Relaxed crystal structures

Li2Ni2CoO5 (C2/m), relaxed in r2SCAN+U:
{"group": "C2/m", "cell": {"a": 9.611, "b": 2.851, "c": 7.035, "beta": 119.83}, "sites": [["Co", "2a", 0, 0, 0], ["Li", "4i", 0.2019, 0, 0.8119], ["Ni", "4i", 0.403, 0, 0.5995], ["O", "2c", 0, 0, 0.5], ["O", "4i", 0.1846, 0, 0.2977], ["O", "4i", 0.589, 0, 0.9095]]}

Li2CuCoO4 (R-3m), relaxed in r2SCAN+U:
{"group": "R-3m", "cell": {"a": 2.844, "c": 28.239}, "sites": [["Co", "3a", 0, 0, 0], ["Cu", "3b", 0, 0, 0.5], ["Li", "6c", 0, 0, 0.2511], ["O", "6c", 0, 0, 0.3691], ["O", "6c", 0, 0, 0.1277]]}

Li2Cu2CoO5 (C2/m), relaxed in r2SCAN+U:
{"group": "C2/m", "cell": {"a": 9.712, "b": 2.897, "c": 7.067, "beta": 121.59}, "sites": [["Co", "2a", 0, 0, 0], ["Li", "4i", 0.2004, 0, 0.8047], ["Cu", "4i", 0.401, 0, 0.5959], ["O", "2c", 0, 0, 0.5], ["O", "4i", 0.1924, 0, 0.2994], ["O", "4i", 0.5831, 0, 0.9054]]}

Li2Cu2CoO5 (C2/m), relaxed in PBEsol:
{"group": "C2/m", "cell": {"a": 9.381, "b": 2.788, "c": 7.288, "beta": 113.78}, "sites": [["Co", "2a", 0, 0, 0], ["Li", "4i", 0.2061, 0, 0.8097], ["Cu", "4i", 0.4067, 0, 0.6089], ["O", "2c", 0, 0, 0.5], ["O", "4i", 0.1628, 0, 0.2649], ["O", "4i", 0.5992, 0, 0.9281]]}
